Relaxed structures from a DFT study of atomic Cl adsorbed on Sc/Si-terminated ScSi(010) (axes c < a < b)

They can include metastable forms and reference structures, such as a clean host or a free molecule. Learned potentials proposed many of the starting structures, and made any amorphous part.

A slab (ClSc32Si32), relaxed in rev-vdW-DF2 with the first 32 atoms held:
65
Lattice="10.8048 0 0 -0.896 10.7675 0 0 0 22.5" pbc="T T F"
Sc 0.619 0.673 6
Sc 6.022 0.673 6
Sc 3.096 3.365 6
Sc 8.499 3.365 6
Sc 0.171 6.057 6
Sc 5.574 6.057 6
Sc 2.648 8.749 6
Sc 8.051 8.749 6
Si 3.321 0.673 6.562
Si 8.723 0.673 6.562
Si 0.395 3.365 6.562
Si 5.798 3.365 6.562
Si 2.873 6.057 6.562
Si 8.275 6.057 6.562
Si -0.053 8.749 6.562
Si 5.35 8.749 6.562
Si 4.559 2.019 8.182
Si 9.961 2.019 8.182
Si 1.634 4.711 8.182
Si 7.036 4.711 8.182
Si 4.111 7.403 8.182
Si 9.514 7.403 8.182
Si 1.186 10.095 8.182
Si 6.588 10.095 8.182
Sc 1.858 2.019 8.744
Sc 7.26 2.019 8.744
Sc 4.335 4.711 8.744
Sc 9.738 4.711 8.744
Sc 1.41 7.403 8.744
Sc 6.812 7.403 8.744
Sc 3.887 10.095 8.744
Sc 9.289 10.095 8.744
Sc 9.949 2.03 10.925
Sc 1.636 4.709 10.94
Sc 7.038 4.709 10.937
Sc 4.126 7.388 10.924
Sc 6.59 10.093 10.94
Sc 4.548 2.004 10.955
Sc 9.527 7.415 10.955
Sc 1.187 10.093 10.951
Si 1.856 2.021 11.494
Si 7.245 2.014 11.506
Si 4.335 4.691 11.506
Si 9.741 4.727 11.506
Si 1.416 7.397 11.494
Si 6.832 7.404 11.506
Si 3.893 10.089 11.494
Si 9.287 10.097 11.494
Si 0.567 0.722 13.066
Si 2.705 8.697 13.067
Si 5.989 0.66 13.176
Si 3.09 3.328 13.175
Si 8.488 3.375 13.157
Si 5.589 6.043 13.157
Si 0.182 6.09 13.176
Si 8.087 8.758 13.175
Sc 8.708 0.685 13.576
Sc 0.383 3.378 13.576
Sc 5.789 3.351 13.59
Sc 2.889 6.04 13.575
Sc 8.288 6.067 13.59
Sc 5.368 8.733 13.576
Sc 3.223 0.564 13.738
Sc 0.048 8.855 13.737
Cl 1.184 10.095 15.748

A slab (ClSc32Si32), relaxed in rev-vdW-DF2 with the first 32 atoms held:
65
Lattice="10.8048 0 0 -0.896 10.7675 0 0 0 22.5" pbc="T T F"
Sc 0.619 0.673 6
Sc 6.022 0.673 6
Sc 3.096 3.365 6
Sc 8.499 3.365 6
Sc 0.171 6.057 6
Sc 5.574 6.057 6
Sc 2.648 8.749 6
Sc 8.051 8.749 6
Si 3.321 0.673 6.562
Si 8.723 0.673 6.562
Si 0.395 3.365 6.562
Si 5.798 3.365 6.562
Si 2.873 6.057 6.562
Si 8.275 6.057 6.562
Si -0.053 8.749 6.562
Si 5.35 8.749 6.562
Si 4.559 2.019 8.182
Si 9.961 2.019 8.182
Si 1.634 4.711 8.182
Si 7.036 4.711 8.182
Si 4.111 7.403 8.182
Si 9.514 7.403 8.182
Si 1.186 10.095 8.182
Si 6.588 10.095 8.182
Sc 1.858 2.019 8.744
Sc 7.26 2.019 8.744
Sc 4.335 4.711 8.744
Sc 9.738 4.711 8.744
Sc 1.41 7.403 8.744
Sc 6.812 7.403 8.744
Sc 3.887 10.095 8.744
Sc 9.289 10.095 8.744
Sc 4.562 2.019 10.934
Sc 9.961 2.015 10.94
Sc 1.633 4.706 10.942
Sc 7.036 4.708 10.934
Sc 4.115 7.404 10.942
Sc 9.517 7.402 10.934
Sc 1.187 10.091 10.934
Sc 6.592 10.095 10.94
Si 1.862 2.019 11.493
Si 7.261 2.018 11.5
Si 4.333 4.713 11.514
Si 9.742 4.711 11.493
Si 1.416 7.397 11.514
Si 6.812 7.399 11.493
Si 3.888 10.09 11.493
Si 9.293 10.092 11.5
Si 3.101 3.352 13.135
Si 0.161 6.056 13.135
Si 5.587 6.054 13.135
Si 2.648 8.758 13.135
Si 0.622 0.675 13.158
Si 6.024 0.667 13.158
Si 8.505 3.364 13.158
Si 8.049 8.746 13.158
Sc 3.323 0.671 13.573
Sc 8.725 0.671 13.579
Sc 0.406 3.373 13.596
Sc 5.801 3.362 13.585
Sc 8.277 6.055 13.573
Sc -0.051 8.748 13.585
Sc 5.343 8.737 13.596
Sc 2.874 6.055 13.768
Cl 2.876 6.053 16.133

A slab (ClSc32Si32), relaxed in rev-vdW-DF2 with the first 32 atoms held:
65
Lattice="10.8048 0 0 -0.896 10.7675 0 0 0 22.5" pbc="T T F"
Sc 0.619 0.673 6
Sc 6.022 0.673 6
Sc 3.096 3.365 6
Sc 8.499 3.365 6
Sc 0.171 6.057 6
Sc 5.574 6.057 6
Sc 2.648 8.749 6
Sc 8.051 8.749 6
Si 3.321 0.673 6.562
Si 8.723 0.673 6.562
Si 0.395 3.365 6.562
Si 5.798 3.365 6.562
Si 2.873 6.057 6.562
Si 8.275 6.057 6.562
Si -0.053 8.749 6.562
Si 5.35 8.749 6.562
Si 4.559 2.019 8.182
Si 9.961 2.019 8.182
Si 1.634 4.711 8.182
Si 7.036 4.711 8.182
Si 4.111 7.403 8.182
Si 9.514 7.403 8.182
Si 1.186 10.095 8.182
Si 6.588 10.095 8.182
Sc 1.858 2.019 8.744
Sc 7.26 2.019 8.744
Sc 4.335 4.711 8.744
Sc 9.738 4.711 8.744
Sc 1.41 7.403 8.744
Sc 6.812 7.403 8.744
Sc 3.887 10.095 8.744
Sc 9.289 10.095 8.744
Sc 4.574 2.008 10.924
Sc 1.635 4.712 10.949
Sc 7.037 4.712 10.94
Sc 9.501 7.417 10.924
Sc 1.187 10.096 10.94
Sc 6.589 10.096 10.938
Sc 9.974 2.033 10.955
Sc 4.1 7.391 10.954
Si 1.863 2.017 11.493
Si 7.279 2.023 11.504
Si 4.34 4.708 11.493
Si 9.735 4.716 11.493
Si 1.407 7.408 11.493
Si 6.796 7.401 11.504
Si 3.887 10.078 11.504
Si 9.292 10.114 11.504
Si 3.151 3.317 13.064
Si 0.119 6.108 13.064
Si 0.629 0.711 13.175
Si 6.035 0.662 13.157
Si 8.535 3.378 13.175
Si 5.54 6.046 13.174
Si 2.64 8.715 13.174
Si 8.039 8.762 13.157
Sc 3.336 0.658 13.574
Sc 8.734 0.686 13.591
Sc 5.816 3.352 13.574
Sc 8.259 6.072 13.574
Sc 5.34 8.738 13.591
Sc -0.067 8.766 13.574
Sc 0.497 3.476 13.738
Sc 2.775 5.951 13.737
Cl 1.643 4.721 15.751
